Relaxed surfaces of Si3Ho14As13 (P-3m1)

Miller indices refer to the conventional cell with roughly a = 4.0 Å, c = 98.7 Å. A slab's termination, or an adsorbate's site, needn't be the most stable one. Unless it was free, the lattice is the bulk crystal's, which may come from another functional.

A (0001) slab (26 As, 28 Ho and 6 Si atoms), relaxed in r2SCAN:
60
Lattice="4.0579 0 0 -2.029 3.5143 0 0 0 111.6867" pbc="T T F"
Si 0 0 7.578
Si 0 2.343 8.281
Ho 2.029 1.171 10.205
As 0 0 11.814
Ho 0 2.343 13.502
As 2.029 1.171 15.162
Ho 0 0 16.84
As 0 2.343 18.51
Ho 2.029 1.171 20.184
As 0 0 21.857
Ho 0 2.343 23.529
As 2.029 1.171 25.205
Ho 0 0 26.873
As 0 2.343 28.553
Ho 2.029 1.171 30.217
As 0 0 31.905
Ho 0 2.343 33.561
As 2.029 1.171 35.328
Ho 0 2.343 37.094
As 0 0 38.751
Ho 2.029 1.171 40.438
As 0 2.343 42.104
Ho 0 0 43.784
As 2.029 1.171 45.453
Ho 0 2.343 47.129
As 0 0 48.802
Ho 2.029 1.171 50.476
As 0 2.343 52.142
Ho 0 0 53.803
Si 2.029 1.171 55.664
Si 0 2.343 56.023
Ho 0 0 57.883
As 2.029 1.171 59.545
Ho 0 2.343 61.211
As 0 0 62.884
Ho 2.029 1.171 64.558
As 0 2.343 66.233
Ho 0 0 67.903
As 2.029 1.171 69.583
Ho 0 2.343 71.248
As 0 0 72.935
Ho 2.029 1.171 74.593
As 0 2.343 76.359
Ho 2.029 1.171 78.126
As 0 0 79.782
Ho 0 2.343 81.47
As 2.029 1.171 83.133
Ho 0 0 84.814
As 0 2.343 86.482
Ho 2.029 1.171 88.158
As 0 0 89.829
Ho 0 2.343 91.503
As 2.029 1.171 93.177
Ho 0 0 94.847
As 0 2.343 96.525
Ho 2.029 1.171 98.185
As 0 0 99.873
Ho 0 2.343 101.481
Si 2.029 1.171 103.406
Si 0 0 104.109

A (0001) slab with Si2 beyond the crystal's formula (26 As, 28 Ho and 8 Si atoms), relaxed in r2SCAN:
62
Lattice="4.0579 0 0 -2.029 3.5143 0 0 0 114.3971" pbc="T T F"
Si 2.029 1.171 7.277
Si 0 2.343 7.984
Ho 0 0 9.904
As 2.029 1.171 11.514
Ho 0 2.343 13.199
As 0 0 14.861
Ho 2.029 1.171 16.535
As 0 2.343 18.209
Ho 0 0 19.878
As 2.029 1.171 21.559
Ho 0 2.343 23.225
As 0 0 24.913
Ho 2.029 1.171 26.572
As 0 2.343 28.339
Ho 2.029 1.171 30.107
As 0 0 31.764
Ho 0 2.343 33.454
As 2.029 1.171 35.119
Ho 0 0 36.8
As 0 2.343 38.47
Ho 2.029 1.171 40.144
As 0 0 41.82
Ho 0 2.343 43.485
As 2.029 1.171 45.172
Ho 0 0 46.825
As 0 2.343 48.524
Ho 2.029 1.171 50.163
As 0 0 51.879
Ho 0 2.343 53.488
Si 2.029 1.171 55.378
Si 0 0 56.024
Si 0 0 58.373
Si 0 2.343 59.019
Ho 2.029 1.171 60.909
As 0 0 62.518
Ho 0 2.343 64.234
As 2.029 1.171 65.873
Ho 0 0 67.572
As 0 2.343 69.226
Ho 2.029 1.171 70.912
As 0 0 72.577
Ho 0 2.343 74.253
As 2.029 1.171 75.927
Ho 0 0 77.597
As 0 2.343 79.278
Ho 2.029 1.171 80.943
As 0 0 82.633
Ho 0 2.343 84.29
As 2.029 1.171 86.059
Ho 0 2.343 87.825
As 0 0 89.484
Ho 2.029 1.171 91.172
As 0 2.343 92.838
Ho 0 0 94.519
As 2.029 1.171 96.188
Ho 0 2.343 97.862
As 0 0 99.536
Ho 2.029 1.171 101.198
As 0 2.343 102.883
Ho 0 0 104.493
Si 2.029 1.171 106.413
Si 0 2.343 107.12

A (0001) slab with Si4 beyond the crystal's formula (26 As, 28 Ho and 10 Si atoms), relaxed in r2SCAN:
64
Lattice="4.0579 0 0 -2.029 3.5143 0 0 0 117.668" pbc="T T F"
Si 2.029 1.171 7.577
Si 0 0 8.115
Si 0 0 10.531
Si 0 2.343 11.291
Ho 2.029 1.171 13.214
As 0 0 14.809
Ho 0 2.343 16.524
As 2.029 1.171 18.162
Ho 0 0 19.849
As 0 2.343 21.508
Ho 2.029 1.171 23.185
As 0 0 24.855
Ho 0 2.343 26.526
As 2.029 1.171 28.202
Ho 0 0 29.869
As 0 2.343 31.551
Ho 2.029 1.171 33.214
As 0 0 34.902
Ho 0 2.343 36.559
As 2.029 1.171 38.325
Ho 0 2.343 40.091
As 0 0 41.748
Ho 2.029 1.171 43.435
As 0 2.343 45.1
Ho 0 0 46.78
As 2.029 1.171 48.448
Ho 0 2.343 50.123
As 0 0 51.796
Ho 2.029 1.171 53.469
As 0 2.343 55.134
Ho 0 0 56.795
Si 2.029 1.171 58.653
Si 0 2.343 59.015
Ho 0 0 60.873
As 2.029 1.171 62.534
Ho 0 2.343 64.199
As 0 0 65.872
Ho 2.029 1.171 67.545
As 0 2.343 69.22
Ho 0 0 70.889
As 2.029 1.171 72.568
Ho 0 2.343 74.233
As 0 0 75.92
Ho 2.029 1.171 77.577
As 0 2.343 79.343
Ho 2.029 1.171 81.109
As 0 0 82.766
Ho 0 2.343 84.454
As 2.029 1.171 86.117
Ho 0 0 87.799
As 0 2.343 89.466
Ho 2.029 1.171 91.142
As 0 0 92.813
Ho 0 2.343 94.483
As 2.029 1.171 96.16
Ho 0 0 97.819
As 0 2.343 99.506
Ho 2.029 1.171 101.144
As 0 0 102.859
Ho 0 2.343 104.454
Si 2.029 1.171 106.377
Si 0 0 107.137
Si 0 0 109.553
Si 0 2.343 110.091
